Relaxed surfaces of ReI3 (Pmmn)

Miller indices refer to the conventional cell with roughly a = 12.1 Å, b = 6.2 Å, c = 7.0 Å. A slab's termination, or an adsorbate's site, needn't be the most stable one. Unless it was free, the lattice is the bulk crystal's, which may come from another functional.

A (001) slab (12 I and 4 Re atoms, net moment 4 μB), relaxed in r2SCAN+rVV10:
16
Lattice="6.1283 0 0 0 12.3337 0 0 0 23.142" pbc="T T F"
I 4.596 3.083 7.176
I 1.532 1.247 8.539
I 1.532 4.92 8.539
Re 3.342 3.083 9.597
Re 5.85 3.083 9.597
I 4.596 0.975 10.796
I 4.596 5.191 10.796
I 4.596 9.25 11.427
I 1.532 3.083 11.715
I 1.532 7.142 12.346
I 1.532 11.358 12.346
Re 0.278 9.25 13.545
Re 2.786 9.25 13.545
I 4.596 7.414 14.603
I 4.596 11.087 14.603
I 1.532 9.25 15.966

A (001) slab with CO added as an adsorbate (1 C, 12 I, 1 O and 4 Re atoms, net moment 4 μB), relaxed in r2SCAN+rVV10 with the first 11 atoms held:
18
Lattice="6.1283 0 0 0 12.3337 0 0 0 23.142" pbc="T T F"
I 4.596 3.083 5.926
I 1.532 1.247 7.289
I 1.532 4.92 7.289
Re 3.342 3.083 8.347
Re 5.85 3.083 8.347
I 4.596 0.975 9.546
I 4.596 5.191 9.546
I 4.596 9.25 10.177
I 1.532 3.083 10.465
I 1.532 7.142 11.096
I 1.532 11.358 11.096
Re 0.279 9.25 12.296
Re 2.786 9.249 12.296
I 4.596 7.412 13.347
I 4.596 11.092 13.346
I 1.532 9.239 14.718
C 4.597 9.727 16.819
O 4.681 10.673 17.426
